Relaxed crystal structures

Sc2AsSe (P63/mmc), relaxed in r2SCAN+rVV10:
{"group": "P6_3/mmc", "cell": {"a": 3.829, "c": 12.863}, "sites": [["Sc", "4f", "1/3", "2/3", 0.6158], ["As", "2a", 0, 0, 0], ["Se", "2c", "1/3", "2/3", 0.25]]}

Sc7Rh2Se2 (Imm2), relaxed in r2SCAN+rVV10:
{"group": "Imm2", "cell": {"a": 3.644, "b": 14.079, "c": 8.592}, "sites": [["Sc", "2a", 0, 0, 0], ["Sc", "4d", 0, 0.1232, 0.4093], ["Sc", "4d", 0, 0.3185, 0.6264], ["Sc", "4d", 0, 0.3606, 0.2546], ["Rh", "4d", 0, 0.2385, 0.9337], ["Se", "2a", 0, 0, 0.6589], ["Se", "2b", 0, 0.5, 0.7562]]}

Sc5SbSe4 (R-3m), relaxed in r2SCAN+rVV10:
{"group": "R-3m", "cell": {"a": 3.872, "c": 49.536}, "sites": [["Sb", "3a", 0, 0, 0], ["Sc", "3b", 0, 0, 0.5], ["Sc", "6c", 0, 0, 0.3686], ["Sc", "6c", 0, 0, 0.4351], ["Se", "6c", 0, 0, 0.2641], ["Se", "6c", 0, 0, 0.1343]]}
